Relaxed structures from a DFT study of N2H4 adsorbed on Ir(111) precovered with 11.6 F per nm²

They can include metastable forms and reference structures, such as a clean host or a free molecule. Learned potentials proposed many of the starting structures, and made any amorphous part.

A slab (F12H4Ir96N2), relaxed in rev-vdW-DF2 with the first 64 atoms held:
114
Lattice="10.9144 0 0 -5.4572 9.4522 0 0 0 27.5" pbc="T T F"
Ir 1.364 0.788 6
Ir 4.093 0.788 6
Ir 6.822 0.788 6
Ir 9.55 0.788 6
Ir 0 3.151 6
Ir 2.729 3.151 6
Ir 5.457 3.151 6
Ir 8.186 3.151 6
Ir -1.364 5.514 6
Ir 1.364 5.514 6
Ir 4.093 5.514 6
Ir 6.822 5.514 6
Ir -2.729 7.877 6
Ir 0 7.877 6
Ir 2.729 7.877 6
Ir 5.457 7.877 6
Ir 0 0 8.228
Ir 2.729 0 8.228
Ir 5.457 0 8.228
Ir 8.186 0 8.228
Ir -1.364 2.363 8.228
Ir 1.364 2.363 8.228
Ir 4.093 2.363 8.228
Ir 6.822 2.363 8.228
Ir -2.729 4.726 8.228
Ir 0 4.726 8.228
Ir 2.729 4.726 8.228
Ir 5.457 4.726 8.228
Ir -4.093 7.089 8.228
Ir -1.364 7.089 8.228
Ir 1.364 7.089 8.228
Ir 4.093 7.089 8.228
Ir 0 1.575 10.456
Ir 2.729 1.575 10.456
Ir 5.457 1.575 10.456
Ir 8.186 1.575 10.456
Ir -1.364 3.938 10.456
Ir 1.364 3.938 10.456
Ir 4.093 3.938 10.456
Ir 6.822 3.938 10.456
Ir -2.729 6.301 10.456
Ir 0 6.301 10.456
Ir 2.729 6.301 10.456
Ir 5.457 6.301 10.456
Ir -4.093 8.665 10.456
Ir -1.364 8.665 10.456
Ir 1.364 8.665 10.456
Ir 4.093 8.665 10.456
Ir 1.364 0.788 12.684
Ir 4.093 0.788 12.684
Ir 6.822 0.788 12.684
Ir 9.55 0.788 12.684
Ir 0 3.151 12.684
Ir 2.729 3.151 12.684
Ir 5.457 3.151 12.684
Ir 8.186 3.151 12.684
Ir -1.364 5.514 12.684
Ir 1.364 5.514 12.684
Ir 4.093 5.514 12.684
Ir 6.822 5.514 12.684
Ir -2.729 7.877 12.684
Ir 0 7.877 12.684
Ir 2.729 7.877 12.684
Ir 5.457 7.877 12.684
Ir -1.352 2.355 14.942
Ir 1.364 2.35 14.949
Ir 6.83 2.35 14.947
Ir 0.002 4.726 14.921
Ir 2.714 4.709 14.877
Ir 5.466 4.713 14.87
Ir 8.179 4.709 14.883
Ir -4.07 7.091 14.924
Ir -1.344 7.09 14.931
Ir 1.387 7.096 14.944
Ir 4.104 7.112 14.883
Ir 0.015 0.004 14.958
Ir 5.469 -0.001 14.96
Ir 8.199 0.009 14.957
Ir 4.101 2.357 14.958
Ir -2.715 9.447 14.956
Ir 4.079 3.955 17.045
Ir 2.761 6.277 17.038
Ir 5.489 6.3 17.013
Ir 0 1.58 17.105
Ir 2.737 1.576 17.108
Ir 5.461 1.582 17.108
Ir 8.197 1.6 17.106
Ir 1.365 3.94 17.088
Ir -1.375 3.968 17.089
Ir 6.781 3.956 17.07
Ir -2.712 6.261 17.117
Ir 0.052 6.304 17.072
Ir -4.074 8.622 17.11
Ir -1.358 8.637 17.107
Ir 4.117 8.63 17.103
Ir 1.398 8.656 17.105
F 3.824 5.349 18.737
F -0.022 1.61 19.015
F 2.746 1.595 19.011
F 5.449 1.595 19.01
F 8.221 1.719 19.032
F 1.32 3.977 19.024
F 6.634 4.05 19.048
F 0.158 6.324 19.032
F -4.079 8.479 19.03
F -1.372 8.543 19.03
F 4.118 8.521 19.014
F 1.42 8.661 19.008
N -1.639 4.446 19.125
N -2.347 5.741 19.149
H 8.69 3.712 19.568
H -0.708 4.552 19.571
H 7.673 5.601 19.646
H -1.733 6.46 19.576

A slab (F12H4Ir96N2), relaxed in rev-vdW-DF2 with the first 64 atoms held:
114
Lattice="10.9144 0 0 -5.4572 9.4522 0 0 0 27.5" pbc="T T F"
Ir 1.364 0.788 6
Ir 4.093 0.788 6
Ir 6.822 0.788 6
Ir 9.55 0.788 6
Ir 0 3.151 6
Ir 2.729 3.151 6
Ir 5.457 3.151 6
Ir 8.186 3.151 6
Ir -1.364 5.514 6
Ir 1.364 5.514 6
Ir 4.093 5.514 6
Ir 6.822 5.514 6
Ir -2.729 7.877 6
Ir 0 7.877 6
Ir 2.729 7.877 6
Ir 5.457 7.877 6
Ir 0 0 8.228
Ir 2.729 0 8.228
Ir 5.457 0 8.228
Ir 8.186 0 8.228
Ir -1.364 2.363 8.228
Ir 1.364 2.363 8.228
Ir 4.093 2.363 8.228
Ir 6.822 2.363 8.228
Ir -2.729 4.726 8.228
Ir 0 4.726 8.228
Ir 2.729 4.726 8.228
Ir 5.457 4.726 8.228
Ir -4.093 7.089 8.228
Ir -1.364 7.089 8.228
Ir 1.364 7.089 8.228
Ir 4.093 7.089 8.228
Ir 0 1.575 10.456
Ir 2.729 1.575 10.456
Ir 5.457 1.575 10.456
Ir 8.186 1.575 10.456
Ir -1.364 3.938 10.456
Ir 1.364 3.938 10.456
Ir 4.093 3.938 10.456
Ir 6.822 3.938 10.456
Ir -2.729 6.301 10.456
Ir 0 6.301 10.456
Ir 2.729 6.301 10.456
Ir 5.457 6.301 10.456
Ir -4.093 8.665 10.456
Ir -1.364 8.665 10.456
Ir 1.364 8.665 10.456
Ir 4.093 8.665 10.456
Ir 1.364 0.788 12.684
Ir 4.093 0.788 12.684
Ir 6.822 0.788 12.684
Ir 9.55 0.788 12.684
Ir 0 3.151 12.684
Ir 2.729 3.151 12.684
Ir 5.457 3.151 12.684
Ir 8.186 3.151 12.684
Ir -1.364 5.514 12.684
Ir 1.364 5.514 12.684
Ir 4.093 5.514 12.684
Ir 6.822 5.514 12.684
Ir -2.729 7.877 12.684
Ir 0 7.877 12.684
Ir 2.729 7.877 12.684
Ir 5.457 7.877 12.684
Ir 1.366 2.339 14.914
Ir 4.098 2.335 14.915
Ir 6.826 2.348 14.939
Ir -1.357 2.36 14.94
Ir -0.012 4.731 14.895
Ir 2.735 4.741 14.881
Ir 5.474 4.738 14.903
Ir 8.171 4.712 14.883
Ir -4.086 7.096 14.939
Ir -1.352 7.088 14.932
Ir 1.381 7.095 14.941
Ir 4.107 7.096 14.95
Ir -5.45 9.45 14.963
Ir -2.721 9.438 14.954
Ir 0.01 9.438 14.954
Ir 2.74 9.45 14.96
Ir 1.385 3.935 17.023
Ir 4.067 3.933 17.025
Ir 0.012 1.614 17.108
Ir 2.729 1.598 17.101
Ir 5.446 1.573 17.091
Ir 8.201 1.596 17.099
Ir 6.779 3.923 17.061
Ir -1.354 3.968 17.112
Ir -2.701 6.259 17.091
Ir 0.048 6.271 17.079
Ir 2.754 6.256 17.099
Ir 5.478 6.277 17.098
Ir -4.071 8.647 17.106
Ir -1.36 8.631 17.105
Ir 1.379 8.655 17.105
Ir 4.109 8.66 17.109
F 5.426 1.571 18.995
F 0.015 1.735 19.028
F 2.738 1.671 19.016
F 8.226 1.688 19.022
F 6.673 3.891 19.024
F 2.788 6.145 19.015
F 0.119 6.226 19.049
F 5.565 6.251 19.029
F -1.377 8.524 19.028
F -4.05 8.614 19.015
F 1.391 8.657 19.001
F 4.118 8.662 19.005
N -1.737 4.471 19.146
N -2.449 5.765 19.123
H 8.558 3.745 19.556
H 7.529 5.656 19.559
H -1.862 6.491 19.575
H -0.855 4.606 19.662

A slab (F12H4Ir96N2), relaxed in rev-vdW-DF2 with the first 64 atoms held:
114
Lattice="10.9144 0 0 -5.4572 9.4522 0 0 0 27.5" pbc="T T F"
Ir 1.364 0.788 6
Ir 4.093 0.788 6
Ir 6.822 0.788 6
Ir 9.55 0.788 6
Ir 0 3.151 6
Ir 2.729 3.151 6
Ir 5.457 3.151 6
Ir 8.186 3.151 6
Ir -1.364 5.514 6
Ir 1.364 5.514 6
Ir 4.093 5.514 6
Ir 6.822 5.514 6
Ir -2.729 7.877 6
Ir 0 7.877 6
Ir 2.729 7.877 6
Ir 5.457 7.877 6
Ir 0 0 8.228
Ir 2.729 0 8.228
Ir 5.457 0 8.228
Ir 8.186 0 8.228
Ir -1.364 2.363 8.228
Ir 1.364 2.363 8.228
Ir 4.093 2.363 8.228
Ir 6.822 2.363 8.228
Ir -2.729 4.726 8.228
Ir 0 4.726 8.228
Ir 2.729 4.726 8.228
Ir 5.457 4.726 8.228
Ir -4.093 7.089 8.228
Ir -1.364 7.089 8.228
Ir 1.364 7.089 8.228
Ir 4.093 7.089 8.228
Ir 0 1.575 10.456
Ir 2.729 1.575 10.456
Ir 5.457 1.575 10.456
Ir 8.186 1.575 10.456
Ir -1.364 3.938 10.456
Ir 1.364 3.938 10.456
Ir 4.093 3.938 10.456
Ir 6.822 3.938 10.456
Ir -2.729 6.301 10.456
Ir 0 6.301 10.456
Ir 2.729 6.301 10.456
Ir 5.457 6.301 10.456
Ir -4.093 8.665 10.456
Ir -1.364 8.665 10.456
Ir 1.364 8.665 10.456
Ir 4.093 8.665 10.456
Ir 1.364 0.788 12.684
Ir 4.093 0.788 12.684
Ir 6.822 0.788 12.684
Ir 9.55 0.788 12.684
Ir 0 3.151 12.684
Ir 2.729 3.151 12.684
Ir 5.457 3.151 12.684
Ir 8.186 3.151 12.684
Ir -1.364 5.514 12.684
Ir 1.364 5.514 12.684
Ir 4.093 5.514 12.684
Ir 6.822 5.514 12.684
Ir -2.729 7.877 12.684
Ir 0 7.877 12.684
Ir 2.729 7.877 12.684
Ir 5.457 7.877 12.684
Ir 1.363 2.341 14.916
Ir -1.351 2.36 14.938
Ir 4.081 2.363 14.912
Ir 6.843 2.358 14.91
Ir -0.005 4.729 14.899
Ir 2.746 4.74 14.916
Ir 5.457 4.726 14.934
Ir 8.169 4.717 14.883
Ir -4.09 7.092 14.939
Ir -1.356 7.083 14.927
Ir 1.386 7.089 14.942
Ir -2.72 9.438 14.948
Ir 0.005 9.427 14.921
Ir 0.008 -0.001 14.963
Ir 4.105 7.095 14.956
Ir 2.741 9.451 14.953
Ir 5.457 1.563 17.029
Ir 1.358 3.936 17.028
Ir 0.009 1.613 17.109
Ir 2.742 1.579 17.094
Ir 8.185 1.592 17.098
Ir 4.08 3.917 17.085
Ir 6.795 3.903 17.065
Ir -1.355 3.968 17.117
Ir -2.7 6.262 17.087
Ir 0.041 6.279 17.081
Ir 2.741 6.284 17.102
Ir 5.488 6.287 17.097
Ir -4.069 8.648 17.105
Ir -1.35 8.649 17.104
Ir 1.363 8.681 17.101
Ir 4.107 8.668 17.107
F 2.765 1.58 19.007
F 0.02 1.734 19.03
F 8.209 1.674 19.029
F 6.705 3.825 19.028
F 4.044 3.898 18.997
F 2.757 6.261 19.005
F 5.587 6.258 19.023
F -1.369 8.54 19.033
F -4.047 8.609 19.014
F 1.353 8.719 19.007
F 4.116 8.674 19.003
N -1.735 4.477 19.149
N -2.457 5.765 19.123
F 0.111 6.238 19.05
H 8.564 3.748 19.561
H 7.518 5.651 19.554
H -1.878 6.495 19.579
H -0.852 4.621 19.661
